Relaxed structures from a DFT study of the aqueous equilibrium [In(H2O)6]³⁺ + C4H5NO4²⁻ ⇌ [In(C4H5NO4)(H2O)4]⁺ + 2 H2O; ligand, in any protonation state: iminodiacetate

They can include metastable forms and fragments. Learned potentials proposed many of the starting structures.

A dissolved species (4 C, 13 H, 1 In, 1 N and 8 O atoms, charge +1, singlet), relaxed in B3LYP-D4 in a continuum of water:
27
pbc="F F F"
In -0.022 0.471 0.533
N -0.255 -0.777 -1.419
C 0.995 -0.622 -2.178
C 1.59 0.779 -2.024
O 1.253 1.445 -0.977
O 2.386 1.191 -2.879
C -0.599 -2.159 -1.06
C -0.079 -2.559 0.323
O 0.231 -1.614 1.139
O -0.019 -3.763 0.61
H -1.021 -0.366 -1.957
H 1.743 -1.327 -1.78
H 0.853 -0.847 -3.245
H -0.23 -2.879 -1.805
H -1.695 -2.251 -1.022
O -2.304 0.468 0.271
O -0.374 2.68 0.929
O 1.959 0.7 1.652
O -0.83 0.492 2.693
H -2.783 0.911 0.991
H -2.632 0.871 -0.551
H -0.065 3.23 0.188
H -1.306 2.921 1.068
H 1.89 0.635 2.619
H 2.415 1.54 1.474
H -0.449 1.18 3.265
H -0.651 -0.352 3.143

A dissolved species (4 C, 11 H, 1 In, 1 N and 7 O atoms, charge +1, singlet), relaxed in B3LYP-D4 in a continuum of water:
24
pbc="F F F"
In -0.539 -0.339 -0.598
N 0.537 0.84 1.021
C 0.573 -0.013 2.229
C 0.384 -1.513 1.972
O -0.158 -1.878 0.86
O 0.71 -2.303 2.865
C 1.854 1.229 0.468
C 2.33 0.406 -0.736
O 1.455 -0.269 -1.401
O 3.523 0.471 -1.049
H 0.009 1.688 1.235
H -0.258 0.287 2.886
H 1.509 0.135 2.785
H 1.785 2.269 0.113
H 2.629 1.193 1.246
O -1.144 1.426 -1.821
O -1.14 -1.829 -2.12
O -2.636 -0.207 0.136
H -0.517 1.644 -2.534
H -2.019 1.364 -2.242
H -0.575 -1.856 -2.912
H -2.055 -1.747 -2.443
H -2.953 -1.016 0.574
H -3.306 0.02 -0.533

A dissolved species (4 C, 13 H, 1 In, 1 N and 8 O atoms, charge +1, singlet), relaxed in B3LYP-D4 in a continuum of water:
27
pbc="F F F"
In 0.667 0.197 0.1
N -1.391 -0.595 -0.642
C -1.91 -1.564 0.332
C -1.387 -1.317 1.75
O -0.327 -0.6 1.876
O -1.978 -1.845 2.701
C -2.244 0.581 -0.868
C -1.448 1.769 -1.411
O -0.184 1.78 -1.175
O -2.047 2.672 -2.011
H -1.234 -1.065 -1.537
H -1.57 -2.571 0.044
H -3.01 -1.577 0.35
H -3.077 0.354 -1.549
H -2.671 0.901 0.096
O 1.297 -1.754 -0.93
O 0.887 2.029 1.442
O 2.446 -0.54 1.371
O 2.484 1.006 -1.019
H 1.11 -1.791 -1.884
H 3.162 0.108 1.481
H 1.244 2.807 0.98
H 3.095 0.323 -1.345
H 1.459 1.896 2.217
H 2.222 1.522 -1.801
H 2.161 -0.772 2.271
H 2.244 -1.953 -0.84

A dissolved species (4 C, 13 H, 1 In, 1 N and 8 O atoms, charge +1, singlet), relaxed in B3LYP-D4 in a continuum of water:
27
pbc="F F F"
In -0.031 0.085 0.702
N -0.156 -0.681 -1.492
C -1.334 -0.04 -2.096
C -2.476 0.123 -1.091
O -3.632 0.265 -1.511
O -2.159 0.14 0.156
C 1.116 -0.42 -2.177
C 1.871 0.772 -1.582
O 1.552 1.142 -0.393
O 2.777 1.295 -2.247
H -0.317 -1.69 -1.447
H -1.057 0.974 -2.426
H -1.693 -0.596 -2.974
H 0.976 -0.257 -3.255
H 1.77 -1.297 -2.053
O 1.609 0.364 2.284
O -1.094 -0.466 2.658
O -0.515 2.245 1.255
O 0.524 -2.12 0.989
H 2.451 0.605 1.86
H 1.799 -0.43 2.812
H -0.793 0.031 3.438
H -2.051 -0.308 2.599
H 0.192 2.701 1.743
H -1.313 2.338 1.802
H 0.65 -2.376 1.919
H 1.333 -2.399 0.527

A dissolved species with 12 outer waters (4 C, 37 H, 1 In, 1 N and 20 O atoms, charge +1, singlet), relaxed in B3LYP-D4 in a continuum of water:
63
pbc="F F F"
In -0.237 -0.613 -0.274
N 0.045 -2.013 -2.186
C 1.389 -1.757 -2.715
C 1.753 -0.282 -2.58
O 1.101 0.399 -1.725
O 2.676 0.193 -3.275
C -0.236 -3.407 -1.838
C 0.002 -3.693 -0.357
O 0.07 -2.701 0.438
O 0.08 -4.884 0.017
H -0.641 -1.681 -2.87
H 2.128 -2.326 -2.127
H 1.486 -2.067 -3.767
H 0.352 -4.116 -2.441
H -1.3 -3.616 -2.03
O -2.336 -0.634 -1.15
O -0.685 1.594 -0.022
O 1.601 -0.336 0.95
O -1.473 -0.748 1.592
H -2.906 0.041 -0.745
H -2.323 -0.449 -2.135
H -0.396 2.161 -0.786
H -1.632 1.833 0.181
H 1.512 -0.417 1.945
H 2.135 0.476 0.763
H -1.742 0.045 2.121
H -1.183 -1.427 2.253
O -2.261 1.306 3.188
H -1.408 1.584 3.614
H -2.835 1 3.906
O 0.088 -4.966 2.745
H 0.081 -4.976 1.751
H -0.513 -5.677 3.013
O 0.923 3.057 1.763
H 1.793 2.754 1.418
H 0.287 2.569 1.196
O 0.221 3.225 -1.998
H 0.037 4.17 -1.892
H 1.206 3.14 -2.047
O 0.226 1.899 4.066
H 0.411 2.457 4.837
H 0.562 2.397 3.268
O 2.92 2.678 -2.15
H 2.908 1.817 -2.648
H 3.577 3.242 -2.585
O -1.975 -0.344 -3.738
H -1.524 0.514 -3.96
H -2.724 -0.421 -4.347
O 3.098 1.911 0.479
H 3.122 2.215 -0.463
H 4.02 1.875 0.774
O -0.634 1.936 -4.28
H -0.367 2.446 -3.477
H -1.11 2.569 -4.838
O -0.672 -2.481 3.527
H -0.424 -3.408 3.264
H -1.266 -2.567 4.288
O 1.364 -0.588 3.586
H 0.656 -1.266 3.669
H 0.954 0.262 3.867
O -3.129 2.304 0.785
H -2.961 1.998 1.707
H -3.895 1.794 0.48

A dissolved species with 12 outer waters (4 C, 35 H, 1 In, 1 N and 19 O atoms, charge +1, singlet), relaxed in B3LYP-D4 in a continuum of water:
60
pbc="F F F"
In 0.134 0.363 0.486
N 0.859 1.725 2.187
C 0.912 0.897 3.405
C 1.068 -0.606 3.153
O 0.853 -1.062 1.977
O 1.342 -1.331 4.128
C 2.132 2.349 1.77
C 2.829 1.662 0.593
O 2.16 0.835 -0.112
O 4.008 1.969 0.336
H 0.153 2.459 2.3
H -0.04 1.013 3.945
H 1.717 1.225 4.079
H 1.923 3.379 1.44
H 2.837 2.408 2.612
O -0.711 1.986 -0.753
O 0.18 -1.056 -1.179
O -1.876 -0.145 1.086
H -0.127 2.172 -1.554
H -1.613 1.741 -1.109
H 0.825 -0.762 -1.893
H -0.726 -1.169 -1.587
H -2.025 -0.881 1.741
H -2.541 0.591 1.225
O 4.461 0.485 -2.048
H 4.973 1.032 -2.663
H 4.357 1.037 -1.237
O -3.569 1.883 1.144
H -2.923 2.61 1.295
H -3.626 1.803 0.169
O 0.863 2.359 -2.821
H 0.39 2.598 -3.632
H 1.231 1.453 -2.984
O -3.128 1.195 -1.564
H -2.967 0.228 -1.702
H -3.473 1.533 -2.403
O -0.276 -3.541 3.837
H 0.117 -4.177 3.219
H 0.407 -2.835 3.944
O 0.322 -3.695 -0.19
H 0.632 -4.296 -0.884
H 0.432 -2.795 -0.565
O 1.914 -0.153 -2.974
H 1.995 -0.604 -3.848
H 2.833 0.022 -2.655
O -1.393 3.62 1.409
H -1.074 3.285 0.543
H -1.449 4.582 1.314
O -2.442 -3.361 0.002
H -1.488 -3.599 -0.07
H -2.523 -3.004 0.913
O 2.141 -1.401 -5.414
H 1.848 -2.326 -5.396
H 1.604 -0.99 -6.109
O -2.365 -1.429 -1.881
H -2.577 -1.851 -2.728
H -2.507 -2.131 -1.184
O -2.335 -2.277 2.602
H -1.592 -2.742 3.074
H -3.088 -2.28 3.211
